Relaxed structures from a DFT study of these cases:
- an O vacancy with added H near the interface of amorphous HfO2 on amorphous In2O3
- an O vacancy near the interface of amorphous HfO2 on amorphous In2O3

They can include metastable forms and reference structures, such as a clean host or a free molecule. Learned potentials proposed many of the starting structures, and made any amorphous part.

A periodic cell (HHf40In52O157, charge +3), relaxed in r2SCAN:
250
Lattice="11 0 0 0 11 0 0 0 26.2338" pbc="T T T"
Hf 7.726 8.192 0.173
Hf 5.582 5.524 0.283
O 9.543 7.189 0.262
O 5.857 9.512 0.262
O 10.99 4.607 0.41
In 1.813 5.728 0.53
In 9.85 0.266 0.623
O 1.078 0.889 0.561
O 3.896 6.482 0.56
O 7.759 0.894 0.738
O 2.719 3.714 1.005
O 2.802 9.702 1.091
In 5.748 0.394 1.37
In 0.757 2.933 1.392
In 4.337 8.339 1.384
O 3.8 1.308 1.59
O 6.533 7.264 1.645
O 8.71 9.362 1.643
In 10.731 8.332 1.812
O 9.931 2.002 1.934
In 7.98 2.922 2.025
O 5.616 4.673 2.084
O 1.53 7.299 2.075
In 2.117 0.173 2.388
O 6.152 2.079 2.6
In 4.223 3.157 2.6
O 0.997 4.827 2.885
O 0.191 10.227 3.034
O 8.255 4.752 3.171
O 5.652 10.225 3.238
O 1.406 1.96 3.322
In 7.51 9.231 3.277
In 6.451 6.043 3.427
O 4.336 7.508 3.392
In 10.174 5.413 3.667
In 2.424 6.467 3.734
O 10.162 7.573 3.835
In 10.319 1.407 3.958
O 8.29 2.022 4.109
O 3.484 4.59 4.171
O 2.67 10.413 4.44
In 6.43 1.006 4.504
O 4.393 2.166 4.505
O 7.144 7.668 4.507
In 1.552 3.67 4.58
O 10.453 3.438 4.798
In 4.37 9.018 4.875
In 0.708 9.325 4.859
O 7.992 10.447 4.892
O 2.309 7.973 5.297
In 8.254 3.677 5.417
O 6.404 5.153 5.408
O 1.252 5.541 5.626
In 3.339 0.891 5.684
O 9.239 5.54 5.739
In 8.887 7.552 5.654
O 10.752 0.422 5.756
In 4.819 3.837 5.773
O 5.148 10.881 6.059
O 6.609 2.513 6.17
O 1.707 2.225 6.27
O 10.401 8.809 6.482
In 9.01 10.488 6.661
H 2.414 2.593 6.842
O 4.711 8.094 6.751
In 2.636 6.65 6.982
In 10.729 4.965 7.088
In 6.024 6.415 7.158
O 3.993 2.418 7.295
O 4.222 5.238 7.294
O 7.633 7.912 7.303
O 9.551 3.097 7.381
In 0.065 1.632 7.578
In 5.858 1.35 7.719
O 7.407 10.854 8.013
O 1.604 4.828 8.124
In 5.817 9.305 8.231
O 10.199 6.542 8.43
O 10.237 10.909 8.411
O 7.341 5.084 8.57
O 1.769 7.562 8.6
In 0.133 8.806 8.62
In 3.061 3.584 8.775
O 4.462 0.006 8.875
O 1.516 1.972 9.199
In 8.253 7.027 9.169
O 5.912 7.39 9.172
In 8.613 3.393 9.308
O 6.487 2.356 9.481
O 10.489 4.173 9.792
In 0.824 5.882 9.793
O 9.406 8.79 9.765
In 2.571 0.257 9.86
In 8.576 10.747 9.983
In 6.057 4.542 10.167
O 1.301 9.768 10.326
O 4.112 4.067 10.366
O 6.478 9.881 10.37
O 9.262 1.723 10.566
In 5.55 0.786 10.743
In 0.267 2.803 11.112
In 5.644 7.88 11.215
O 7.837 4.184 11.252
O 7.874 7.189 11.251
O 3.514 7.327 11.278
O 3.618 1.099 11.404
O 0.386 7.069 11.437
O 1.652 4.663 11.481
O 5.73 5.811 11.819
In 9.611 8.197 11.881
In 1.93 8.495 11.912
In 3.647 5.366 12.077
O 8.877 10.206 12.066
O 6.727 1.04 12.371
In 8.215 2.509 12.408
O 0.969 1.588 12.709
O 10.177 3.66 12.82
In 7.683 5.719 12.819
In 0.207 5.466 12.991
In 3.005 2.232 13.087
O 5.779 8.709 13.137
O 4.423 3.671 13.185
O 0.17 8.99 13.265
In 7.13 10.233 13.362
O 9.477 6.732 13.464
O 3.095 9.062 13.538
In 10.253 10.823 13.549
O 9.235 1.573 13.998
O 7.193 3.483 14.109
O 1.551 3.969 14.205
O 3.975 6.095 14.188
O 3.633 1.008 14.623
Hf 0.105 2.634 14.586
O 6.719 5.996 14.629
O 8.81 9.393 14.671
O 0.788 6.45 14.751
Hf 4.497 8.122 14.75
In 2.228 10.438 14.81
Hf 5.384 4.323 14.851
O 0.481 0.548 15.118
O 6.889 0.389 15.157
Hf 10.45 7.99 15.189
Hf 7.936 2.247 15.623
O 9.674 3.652 15.624
Hf 2.427 5.523 15.555
O 1.193 8.848 15.715
O 6.222 8.463 15.766
O 3.568 3.865 15.932
O 3.866 9.763 16.069
Hf 4.909 0.645 16.218
O 5.899 2.641 16.241
O 9.218 6.556 16.285
O 3.342 7.212 16.338
Hf 7.132 6.854 16.478
Hf 8.08 10.104 16.536
O 9.142 0.86 16.574
O 0.897 2.458 16.573
O 5.671 5.385 16.748
O 10.035 9.364 16.908
Hf 9.397 4.752 17.291
Hf 0.094 0.799 17.419
O 1.729 5.076 17.382
Hf 2.265 8.552 17.403
O 8.036 3.254 17.467
O 6.243 10.736 17.482
O 3.656 1.195 17.635
Hf 2.562 3.139 17.666
O 7.808 8.39 17.767
O 1.526 10.443 17.863
Hf 6.242 4.012 18.033
O 0.659 7.502 18.112
O 7.659 5.629 18.254
O 4.396 3.462 18.558
O 10.606 4.472 18.79
Hf 9.934 8.632 18.83
O 8.479 10.403 18.804
O 1.487 1.698 18.945
O 10.072 1.591 19.033
Hf 6.564 9.692 19.14
O 3.163 9.064 19.209
Hf 2.923 0.173 19.386
Hf 1.209 5.846 19.374
O 5.831 7.853 19.375
O 2.127 3.912 19.648
O 3.15 6.283 19.565
O 9.062 7.202 19.899
O 4.962 10.746 19.905
Hf 0.233 2.953 20.142
O 6.129 4.494 20.092
Hf 7.148 6.422 20.219
O 10.513 9.928 20.236
Hf 8.94 0.623 20.424
Hf 4.088 3.697 20.53
Hf 4.03 7.678 20.511
O 7.208 1.823 20.586
O 0.509 7.443 20.629
O 3.668 1.726 20.787
O 7.193 10.263 21.054
O 0.29 4.931 21.188
O 1.936 10.773 21.209
O 9.584 2.505 21.344
O 8.428 5.153 21.298
Hf 5.628 0.803 21.527
O 5.485 6.669 21.528
Hf 0.86 9.115 21.716
Hf 7.46 3.503 21.839
Hf 9.908 6.545 21.83
O 1.095 2.483 21.997
O 3.208 4.757 21.994
O 7.807 7.62 21.981
O 2.794 8.071 22.044
O 5.377 2.874 22.152
O 9.343 0.139 22.366
O 10.028 8.54 22.622
O 4.274 10.936 22.721
Hf 2.489 1.083 22.813
Hf 8.065 9.576 22.873
Hf 1.33 4.465 23.024
O 6.479 4.789 23.222
O 0.654 6.476 23.215
Hf 10.255 1.795 23.281
Hf 6.517 6.812 23.373
O 6.804 0.34 23.513
O 8.235 2.8 23.521
Hf 4.458 4.41 23.617
O 6.2 8.841 23.672
O 0.84 0.602 23.828
O 3.001 2.845 23.816
O 1.176 9.048 23.8
O 9.208 6.307 23.887
O 10.774 3.667 24.009
O 4.598 6.439 24.021
Hf 2.651 7.327 24
O 2.505 5.251 24.525
Hf 5.057 10.332 24.521
Hf 10.493 7.891 24.658
O 8.63 9.054 24.788
O 3.167 0.449 24.857
O 3.55 8.93 24.905
O 9.389 1.144 25.02
Hf 7.46 1.782 25.094
In 9.415 4.759 25.298
O 6.93 6.582 25.424
O 4.979 3.902 25.527
Hf 1.803 10.105 25.511
O 5.506 1.158 25.574
O 1.299 7.415 25.605
In 3.545 2.258 25.862
O 7.865 3.625 26.198
O 10.908 9.539 26.226

A periodic cell (HHf40In52O157, charge +3), relaxed in r2SCAN:
250
Lattice="11 0 0 0 11 0 0 0 26.2338" pbc="T T T"
Hf 5.391 5.589 0.158
Hf 7.714 8.264 0.173
O 5.861 9.573 0.222
O 9.519 7.239 0.265
O 1.108 0.918 0.539
O 10.938 4.655 0.456
In 9.842 0.279 0.609
O 3.785 6.62 0.597
O 7.747 0.94 0.728
In 1.727 5.809 0.73
O 2.709 3.784 0.973
O 2.814 9.749 1.11
In 5.739 0.465 1.338
In 0.775 2.959 1.363
In 4.377 8.431 1.481
O 3.796 1.381 1.561
O 8.692 9.466 1.621
O 6.53 7.529 1.785
O 9.945 2.037 1.863
In 10.652 8.408 1.857
In 7.985 2.932 1.97
O 5.546 4.811 1.991
O 1.427 7.39 2.213
In 2.15 0.236 2.4
O 6.132 2.176 2.56
In 4.21 3.239 2.58
O 1.026 4.866 2.891
O 0.188 10.294 3.036
O 8.206 4.745 3.146
In 7.421 9.178 3.224
O 5.607 10.279 3.168
O 1.407 2.025 3.294
In 6.429 6.069 3.398
O 4.241 7.608 3.467
In 10.149 5.425 3.569
O 9.833 7.519 3.665
In 2.385 6.544 3.845
In 10.338 1.453 3.883
O 8.307 2 4.03
O 3.487 4.634 4.157
In 6.401 1.028 4.442
O 4.396 2.191 4.472
O 2.677 10.576 4.495
In 1.569 3.694 4.644
O 6.939 7.713 4.58
O 10.441 3.484 4.736
O 7.918 10.43 4.843
In 4.341 9.128 4.936
In 0.771 9.547 4.901
In 8.272 3.691 5.335
O 6.418 5.156 5.384
O 2.253 8.121 5.391
O 1.276 5.64 5.615
In 8.765 7.553 5.564
O 10.782 0.455 5.692
In 4.842 3.845 5.728
O 9.236 5.563 5.708
In 3.295 1.079 5.806
O 5.119 10.92 6.037
O 6.694 2.499 6.104
O 10.289 8.831 6.31
O 1.78 2.452 6.412
In 8.996 10.576 6.557
O 4.657 8.111 6.8
In 10.742 5.003 7.032
In 5.992 6.414 7.121
In 2.646 6.804 7.061
O 4.169 5.275 7.204
O 4.218 2.418 7.304
O 7.607 7.888 7.311
O 9.62 3.118 7.38
In 0.159 1.657 7.497
In 5.968 1.339 7.668
O 7.458 10.834 7.993
O 1.589 5.043 8.142
In 5.857 9.284 8.225
O 10.297 10.881 8.324
In 2.97 3.58 8.449
O 10.171 6.565 8.405
In 10.913 8.682 8.357
O 7.317 5.055 8.567
O 1.728 7.82 8.661
O 4.512 10.964 8.857
O 1.514 1.978 9.231
In 8.191 6.987 9.177
O 5.889 7.373 9.171
In 8.648 3.401 9.29
O 6.56 2.309 9.471
In 2.706 0.356 9.791
O 10.488 4.221 9.832
In 0.801 5.927 9.829
O 9.41 8.771 9.771
In 8.641 10.737 9.96
O 3.99 4.085 10.149
In 5.988 4.418 10.11
O 6.539 9.859 10.351
O 9.312 1.704 10.538
In 5.639 0.757 10.72
O 1.397 10.113 10.858
In 0.317 2.804 11.082
O 7.802 4.136 11.233
In 5.619 7.825 11.204
O 7.849 7.164 11.255
O 3.479 7.297 11.27
O 3.727 1.078 11.401
O 1.615 4.682 11.515
O 0.377 7.092 11.463
H 1.105 10.792 11.504
O 5.694 5.739 11.747
In 9.583 8.162 11.899
In 3.629 5.281 11.991
In 1.941 8.388 12.077
O 8.893 10.175 12.08
O 6.76 1.02 12.386
In 8.256 2.479 12.389
O 1.031 1.527 12.646
O 10.194 3.584 12.809
In 7.637 5.664 12.791
In 0.175 5.413 13.007
In 3.049 2.15 13.08
O 4.432 3.625 13.141
O 5.773 8.653 13.121
O 0.15 8.931 13.334
In 7.102 10.191 13.346
O 9.45 6.657 13.449
O 3.125 9.003 13.63
In 10.164 10.724 13.682
O 9.238 1.536 14.001
O 7.21 3.473 14.112
O 1.541 3.92 14.214
O 3.958 6.037 14.164
O 3.65 0.942 14.636
Hf 0.117 2.576 14.576
O 6.655 6.003 14.592
O 0.789 6.407 14.746
O 8.782 9.312 14.685
Hf 5.375 4.286 14.829
Hf 4.534 8.034 14.775
In 2.248 10.384 14.893
O 0.496 0.498 15.113
O 6.893 0.333 15.157
Hf 10.465 7.931 15.22
Hf 2.429 5.47 15.545
Hf 7.938 2.2 15.615
O 9.695 3.595 15.625
O 6.255 8.438 15.773
O 1.208 8.779 15.759
O 3.575 3.818 15.916
O 3.888 9.703 16.128
Hf 4.921 0.6 16.238
O 5.905 2.592 16.23
O 9.216 6.489 16.274
O 3.364 7.148 16.348
Hf 7.151 6.805 16.472
O 9.152 0.797 16.557
O 0.909 2.399 16.57
Hf 8.064 10.044 16.552
O 5.694 5.334 16.729
O 10.023 9.289 16.91
Hf 9.403 4.693 17.295
Hf 0.102 0.755 17.431
O 1.733 5.03 17.376
Hf 2.303 8.49 17.439
O 8.042 3.199 17.463
O 6.258 10.706 17.499
O 3.658 1.156 17.641
Hf 2.564 3.095 17.663
O 7.785 8.33 17.784
O 1.539 10.39 17.863
Hf 6.253 3.971 18.029
O 0.669 7.457 18.131
O 7.667 5.583 18.254
O 4.401 3.431 18.542
O 10.612 4.433 18.791
O 8.488 10.348 18.802
O 1.487 1.651 18.947
Hf 9.95 8.591 18.851
O 10.072 1.557 19.02
Hf 6.562 9.647 19.156
O 3.158 9.013 19.264
Hf 2.926 0.127 19.401
Hf 1.212 5.809 19.387
O 5.816 7.817 19.429
O 2.13 3.87 19.637
O 3.153 6.255 19.57
O 9.069 7.16 19.901
O 4.966 10.718 19.898
Hf 0.238 2.916 20.142
O 6.125 4.473 20.085
Hf 7.145 6.393 20.235
O 10.525 9.896 20.242
Hf 8.937 0.594 20.413
Hf 4.089 3.656 20.515
O 7.206 1.794 20.562
Hf 4.029 7.616 20.577
O 0.514 7.415 20.654
O 3.66 1.691 20.784
O 7.197 10.236 21.045
O 0.298 4.909 21.185
O 1.937 10.733 21.219
O 9.582 2.48 21.323
O 8.426 5.13 21.311
Hf 5.631 0.772 21.528
O 5.496 6.623 21.604
Hf 0.866 9.081 21.747
Hf 7.462 3.47 21.823
Hf 9.898 6.529 21.847
O 1.087 2.456 21.996
O 3.213 4.735 21.958
O 7.813 7.606 21.968
O 5.38 2.85 22.134
O 2.786 7.995 22.108
O 9.344 0.119 22.349
O 10.027 8.525 22.636
O 4.268 10.896 22.701
Hf 2.494 1.059 22.81
Hf 8.06 9.562 22.871
Hf 1.326 4.45 23.027
O 6.503 4.744 23.242
Hf 10.255 1.77 23.271
O 0.559 6.425 23.274
Hf 6.624 6.756 23.433
O 6.791 0.311 23.471
O 8.249 2.757 23.483
Hf 4.459 4.399 23.576
O 6.224 8.793 23.697
O 0.842 0.568 23.819
O 2.991 2.837 23.791
O 1.178 9.007 23.838
O 9.071 6.319 23.891
O 10.775 3.642 24.023
Hf 2.664 7.309 24.089
O 4.686 6.385 24.179
O 2.54 5.247 24.457
Hf 5.067 10.316 24.516
Hf 10.482 7.895 24.689
O 3.175 0.45 24.836
O 8.641 9.089 24.79
O 3.553 8.935 24.923
O 9.378 1.105 24.992
Hf 7.458 1.788 25.076
In 9.415 4.764 25.285
O 5.504 1.173 25.524
O 4.948 3.883 25.495
O 6.913 6.599 25.539
Hf 1.811 10.125 25.529
O 1.274 7.37 25.641
In 3.515 2.273 25.841
O 7.898 3.59 26.137
O 10.92 9.553 26.23

A periodic cell (HHf40In52O157, charge +3), relaxed in r2SCAN:
250
Lattice="11 0 0 0 11 0 0 0 26.2338" pbc="T T T"
O 7.803 3.715 0.027
O 9.569 7.142 0.239
Hf 7.73 8.126 0.197
Hf 5.79 5.377 0.343
O 5.854 9.417 0.33
In 1.889 5.651 0.414
O 0.029 4.582 0.459
O 4.039 6.309 0.498
In 9.844 0.253 0.629
O 1.078 0.873 0.581
O 7.756 0.897 0.75
O 2.755 3.666 1.017
O 2.723 9.706 1.095
In 4.163 8.248 1.157
In 5.759 0.323 1.414
In 0.794 2.921 1.454
O 3.814 1.256 1.618
O 6.767 6.987 1.607
O 8.714 9.331 1.657
In 10.784 8.272 1.793
O 9.954 1.978 1.938
O 1.603 7.209 1.944
In 7.991 2.858 2.073
O 5.67 4.554 2.163
In 2.131 0.163 2.439
O 6.169 1.997 2.647
In 4.239 3.072 2.67
O 1.094 4.764 2.988
O 0.234 10.17 3.037
O 8.362 4.659 3.234
O 4.355 7.532 3.202
In 7.54 9.206 3.307
O 5.688 10.217 3.328
O 1.44 1.945 3.354
In 6.591 5.931 3.438
In 2.533 6.37 3.582
In 10.274 5.361 3.744
O 10.229 7.522 3.814
In 10.363 1.37 3.955
O 8.329 1.924 4.121
O 3.542 4.521 4.22
O 7.203 7.599 4.478
In 6.451 0.952 4.562
O 4.436 2.054 4.585
O 2.677 10.473 4.578
In 1.607 3.596 4.738
In 4.311 9.012 4.717
O 10.482 3.372 4.812
In 0.759 9.32 4.882
O 7.968 10.353 4.99
O 2.314 7.878 5.107
In 8.362 3.613 5.444
O 6.503 5.066 5.422
In 8.954 7.538 5.615
O 10.791 0.382 5.748
O 1.247 5.48 5.723
In 4.917 3.752 5.788
O 9.319 5.531 5.807
In 3.309 0.956 5.922
O 6.733 2.429 6.199
O 5.129 10.778 6.215
O 1.815 2.379 6.498
O 4.702 7.948 6.524
O 10.448 8.792 6.506
In 9.047 10.482 6.704
In 2.737 6.618 6.82
In 6.085 6.383 7.107
In 10.778 5.026 7.219
O 4.272 5.197 7.233
O 7.679 7.874 7.243
O 4.221 2.37 7.37
O 9.572 3.14 7.413
In 0.128 1.667 7.515
In 5.976 1.344 7.801
In 5.676 9.362 7.883
O 7.407 10.775 8.092
O 2.055 8.101 8.192
O 1.707 5.158 8.272
O 10.246 10.973 8.415
In 2.959 3.532 8.519
O 7.32 5.179 8.611
O 10.331 6.68 8.558
In 0.107 8.87 8.645
H 2.577 8.102 9.016
O 4.497 10.968 8.981
O 5.869 7.651 9.069
In 8.232 7.137 9.161
O 1.483 1.988 9.286
In 8.591 3.427 9.331
O 6.548 2.392 9.537
O 10.51 4.134 9.75
O 9.388 8.865 9.8
In 2.577 0.28 9.895
In 0.762 5.786 9.984
In 8.537 10.796 10.042
In 5.965 4.508 10.133
O 3.984 4.108 10.195
O 1.342 9.72 10.3
O 9.243 1.765 10.601
In 5.514 0.873 10.821
O 6.538 10.029 10.768
In 0.252 2.728 11.117
O 3.383 7.382 11.075
In 5.574 8.006 11.129
O 7.818 7.275 11.222
O 7.776 4.259 11.256
O 3.576 1.115 11.466
O 0.347 7.095 11.486
O 1.599 4.651 11.605
O 5.639 5.91 11.678
In 9.562 8.233 11.919
In 3.602 5.399 11.981
In 1.881 8.512 11.984
O 8.898 10.264 12.112
In 8.208 2.603 12.441
O 6.655 1.228 12.467
O 0.961 1.583 12.758
O 10.16 3.636 12.798
In 7.549 5.828 12.777
In 2.972 2.297 13.121
O 4.423 3.719 13.123
In 0.12 5.451 13.071
O 5.758 8.659 13.136
In 7.028 10.291 13.208
O 0.139 8.991 13.296
O 9.398 6.725 13.452
O 3.104 9.068 13.538
In 10.178 10.804 13.659
O 9.205 1.598 14.021
O 3.857 6.125 14.103
O 7.187 3.563 14.165
O 1.508 3.961 14.245
O 3.609 1.033 14.63
Hf 0.081 2.611 14.609
O 6.545 6.092 14.575
Hf 4.512 8.091 14.735
O 8.784 9.354 14.674
Hf 5.35 4.327 14.836
O 0.721 6.441 14.798
In 2.223 10.452 14.802
O 6.858 0.358 15.126
O 0.46 0.535 15.156
Hf 10.421 8.004 15.227
Hf 2.396 5.525 15.542
Hf 7.901 2.232 15.623
O 9.656 3.652 15.628
O 1.186 8.856 15.703
O 6.208 8.488 15.793
O 3.549 3.872 15.91
O 3.846 9.757 16.059
Hf 4.894 0.632 16.21
O 5.869 2.622 16.235
O 9.163 6.539 16.263
O 3.345 7.192 16.333
Hf 7.104 6.862 16.476
Hf 8.036 10.08 16.509
O 9.108 0.841 16.569
O 0.868 2.445 16.59
O 5.67 5.365 16.728
O 10.014 9.36 16.91
Hf 9.365 4.743 17.288
Hf 0.06 0.785 17.434
O 1.712 5.063 17.376
Hf 2.264 8.551 17.378
O 8.014 3.237 17.47
O 6.234 10.751 17.49
O 3.634 1.185 17.632
Hf 2.538 3.133 17.663
O 7.795 8.385 17.759
O 1.488 10.43 17.878
Hf 6.222 3.997 18.026
O 0.643 7.494 18.071
O 7.632 5.623 18.249
O 4.372 3.459 18.548
O 10.583 4.47 18.781
Hf 9.934 8.635 18.842
O 8.474 10.391 18.819
O 10.043 1.596 19.043
O 1.465 1.695 18.952
Hf 6.559 9.696 19.142
O 3.158 9.076 19.178
Hf 1.189 5.845 19.348
O 5.819 7.858 19.34
Hf 2.906 0.175 19.38
O 3.123 6.295 19.538
O 2.108 3.911 19.64
O 9.03 7.22 19.898
O 4.949 10.74 19.914
Hf 0.211 2.955 20.141
O 6.114 4.478 20.084
Hf 7.131 6.415 20.205
O 10.503 9.947 20.244
Hf 8.926 0.618 20.442
Hf 4.078 3.689 20.526
Hf 4.014 7.691 20.47
O 7.195 1.821 20.601
O 0.471 7.461 20.581
O 3.659 1.722 20.787
O 7.18 10.265 21.071
O 0.268 4.932 21.175
O 1.921 10.783 21.213
O 8.417 5.151 21.279
O 9.568 2.508 21.362
Hf 5.613 0.803 21.528
O 5.466 6.676 21.468
Hf 0.848 9.119 21.701
Hf 7.443 3.511 21.847
Hf 9.894 6.545 21.822
O 1.078 2.488 22
O 3.188 4.737 21.983
O 7.795 7.608 21.999
O 2.782 8.111 22.001
O 5.363 2.871 22.157
O 9.33 0.144 22.39
O 10.021 8.539 22.614
O 4.266 10.936 22.738
Hf 2.472 1.088 22.82
Hf 8.061 9.57 22.89
Hf 1.316 4.463 23
O 0.705 6.503 23.145
O 6.447 4.816 23.191
Hf 10.233 1.817 23.3
Hf 6.432 6.842 23.341
O 8.208 2.823 23.547
O 6.798 0.357 23.552
Hf 4.441 4.41 23.62
O 6.17 8.869 23.649
O 2.998 2.835 23.821
O 1.18 9.079 23.789
O 0.824 0.631 23.859
O 9.293 6.281 23.889
O 4.516 6.469 23.885
Hf 2.623 7.342 23.947
O 10.771 3.684 24.025
O 2.495 5.24 24.512
Hf 5.043 10.334 24.527
Hf 10.493 7.887 24.644
O 8.618 9.021 24.79
O 3.163 0.445 24.858
O 9.366 1.178 25.046
O 3.542 8.903 24.974
Hf 7.431 1.791 25.107
In 9.445 4.786 25.364
O 6.897 6.589 25.352
O 5.035 3.842 25.492
Hf 1.761 10.145 25.514
O 5.503 1.1 25.627
O 1.295 7.384 25.565
In 3.571 2.239 25.879
O 10.886 9.519 26.224

A periodic cell (HHf40In52O157, charge +3), relaxed in r2SCAN:
250
Lattice="11 0 0 0 11 0 0 0 26.2338" pbc="T T T"
Hf 7.741 8.212 0.192
Hf 5.636 5.497 0.319
O 5.86 9.531 0.258
In 1.875 5.675 0.408
O 9.549 7.219 0.364
In 9.869 0.339 0.565
O 1.144 0.885 0.594
O 10.868 4.681 0.614
O 3.918 6.447 0.554
O 7.775 0.995 0.695
O 2.695 3.716 1.007
O 2.712 9.604 1.162
In 4.369 8.327 1.329
In 5.828 0.395 1.385
O 8.695 9.546 1.543
O 3.848 1.298 1.597
In 0.813 2.932 1.567
O 6.551 7.265 1.637
In 10.77 8.566 1.802
O 9.982 1.978 1.929
In 8.024 2.939 1.992
O 5.637 4.676 2.128
O 1.118 6.957 2.134
In 2.217 0.174 2.459
In 10.232 5.721 2.526
O 6.209 2.083 2.593
In 4.271 3.115 2.651
O 8.386 4.863 2.858
O 0.871 4.587 3.146
O 0.294 10.214 3.081
O 4.172 7.549 3.301
In 7.737 9.196 3.319
O 5.828 10.23 3.256
O 1.431 1.896 3.406
In 6.638 6.025 3.396
O 9.677 7.667 3.488
In 2.36 6.337 3.755
In 10.329 1.282 3.961
O 8.402 2.16 4.022
O 3.497 4.485 4.151
In 6.564 1.023 4.496
O 4.531 2.071 4.544
O 7.008 7.728 4.542
O 2.843 10.497 4.549
In 4.522 9.071 4.728
In 1.583 3.531 4.826
O 8.208 10.555 4.84
In 0.884 9.521 5.001
O 2.211 7.955 5.17
O 10.622 2.959 5.381
O 6.565 5.148 5.378
In 8.499 3.657 5.513
In 8.948 7.425 5.507
O 9.454 5.481 5.589
O 10.871 0.249 5.713
In 5.001 3.816 5.668
O 1.54 5.446 5.835
In 3.494 0.946 5.961
O 6.852 2.472 6.116
O 5.294 10.804 6.17
O 10.468 8.694 6.475
O 1.987 2.23 6.599
O 4.666 8.073 6.609
In 9.079 10.347 6.712
In 2.833 6.86 6.868
In 10.818 5.095 7.068
O 4.259 5.278 7.142
In 6.095 6.465 7.097
In 0.014 1.844 7.238
O 7.754 7.867 7.176
O 4.434 2.499 7.291
O 9.473 3.313 7.602
In 6.148 1.45 7.76
O 7.438 10.798 8.022
In 5.674 9.466 8.095
O 10.169 0.17 8.341
In 3.141 3.738 8.261
O 1.225 4.287 8.401
O 10.213 6.543 8.505
O 7.259 5.178 8.631
O 1.814 7.307 8.566
In 0.17 8.587 8.615
O 4.36 0.074 8.842
O 5.898 7.602 9.024
In 8.227 7.111 9.121
H 0.26 0.928 9.436
O 0.993 1.594 9.524
In 8.642 3.564 9.482
O 6.522 2.368 9.594
O 9.416 8.885 9.684
In 2.566 0.21 9.916
In 0.876 5.752 9.861
In 8.559 10.834 9.968
O 3.931 4.203 10.091
In 5.933 4.483 10.139
O 1.307 9.658 10.219
O 10.289 4.444 10.365
O 6.41 9.99 10.386
O 9.215 1.79 10.679
In 5.483 0.848 10.795
In 5.586 7.985 11.105
In 0.184 2.803 11.242
O 7.826 7.306 11.181
O 3.483 7.383 11.226
O 3.539 1.162 11.437
O 7.664 4.197 11.363
O 0.37 7.088 11.397
O 1.649 4.65 11.628
O 5.659 5.903 11.678
In 9.607 8.243 11.814
In 1.895 8.484 11.917
In 3.625 5.392 12.001
O 8.864 10.236 12.041
O 6.654 1.06 12.44
In 8.142 2.531 12.5
In 7.572 5.857 12.732
O 0.888 1.52 12.797
In 0.083 5.472 12.939
O 10.123 3.637 12.994
O 4.444 3.69 13.109
O 5.767 8.685 13.103
In 2.936 2.308 13.152
O 0.15 9.011 13.242
In 7.108 10.23 13.341
O 9.408 6.788 13.407
O 3.078 9.08 13.524
In 10.253 10.858 13.52
O 9.176 1.538 14.063
O 3.91 6.093 14.136
O 7.14 3.429 14.216
O 1.57 3.86 14.246
O 3.602 1.023 14.641
Hf 0.062 2.609 14.648
O 6.639 5.999 14.567
O 0.723 6.392 14.72
Hf 4.478 8.097 14.701
O 8.784 9.385 14.654
Hf 5.363 4.298 14.833
In 2.197 10.445 14.8
O 6.853 0.354 15.18
O 0.435 0.515 15.188
Hf 10.413 7.981 15.156
Hf 2.391 5.498 15.516
Hf 7.902 2.205 15.697
O 9.634 3.606 15.71
O 6.195 8.448 15.741
O 1.17 8.815 15.686
O 3.566 3.858 15.928
O 3.827 9.743 16.064
Hf 4.89 0.623 16.218
O 5.867 2.599 16.313
O 9.176 6.521 16.252
O 3.325 7.182 16.308
Hf 7.107 6.84 16.446
Hf 8.054 10.061 16.522
O 9.114 0.81 16.628
O 0.876 2.45 16.624
O 5.674 5.361 16.719
O 9.999 9.285 16.891
Hf 9.358 4.744 17.324
Hf 0.078 0.783 17.433
O 1.73 5.066 17.376
Hf 2.268 8.545 17.359
O 8.011 3.23 17.544
O 6.222 10.711 17.497
O 3.637 1.176 17.65
Hf 2.552 3.131 17.666
O 7.763 8.364 17.757
O 1.494 10.418 17.872
Hf 6.214 4.001 18.034
O 0.669 7.488 18.111
O 7.624 5.633 18.258
O 4.374 3.458 18.574
O 10.597 4.48 18.807
Hf 9.944 8.618 18.831
O 8.486 10.36 18.821
O 10.056 1.592 19.047
O 1.479 1.68 18.974
Hf 6.562 9.673 19.14
O 3.151 9.044 19.189
Hf 2.912 0.159 19.379
Hf 1.21 5.843 19.359
O 5.816 7.842 19.377
O 3.157 6.248 19.593
O 2.111 3.905 19.654
O 9.054 7.203 19.903
O 4.949 10.722 19.921
Hf 0.223 2.95 20.138
O 6.117 4.489 20.107
Hf 7.138 6.416 20.216
O 10.523 9.924 20.239
Hf 8.934 0.612 20.424
Hf 4.074 3.703 20.536
Hf 4.022 7.68 20.497
O 7.207 1.821 20.6
O 0.503 7.441 20.627
O 3.672 1.727 20.793
O 7.19 10.26 21.063
O 0.278 4.931 21.21
O 1.938 10.774 21.222
O 8.427 5.156 21.3
O 9.582 2.507 21.353
Hf 5.62 0.803 21.517
O 5.482 6.677 21.523
Hf 0.862 9.118 21.715
Hf 7.454 3.512 21.837
Hf 9.912 6.549 21.829
O 1.09 2.494 22.008
O 3.2 4.756 22.018
O 7.817 7.611 22.006
O 2.798 8.091 22.041
O 5.375 2.88 22.171
O 9.353 0.138 22.367
O 10.038 8.538 22.634
O 4.275 10.945 22.73
Hf 2.492 1.088 22.815
Hf 8.071 9.575 22.872
Hf 1.336 4.468 23.015
O 6.476 4.806 23.233
O 0.688 6.493 23.212
Hf 10.268 1.804 23.266
Hf 6.479 6.837 23.374
O 6.812 0.365 23.514
O 8.272 2.873 23.533
Hf 4.468 4.405 23.626
O 6.194 8.868 23.658
O 0.845 0.613 23.834
O 3.007 2.844 23.829
O 1.187 9.055 23.813
O 9.272 6.293 23.921
O 4.563 6.451 23.981
Hf 2.653 7.352 23.986
O 10.841 3.648 24.1
O 2.492 5.254 24.545
Hf 5.063 10.354 24.523
Hf 10.508 7.892 24.664
O 8.632 9.017 24.779
O 3.177 0.447 24.866
O 3.559 8.933 24.942
O 9.37 1.16 24.977
Hf 7.436 1.811 25.061
In 9.398 4.701 25.262
O 6.912 6.615 25.417
O 4.964 3.909 25.544
Hf 1.82 10.12 25.535
O 5.504 1.168 25.576
O 1.307 7.421 25.629
In 3.534 2.252 25.88
O 7.813 3.679 26.17
O 10.899 9.584 26.168
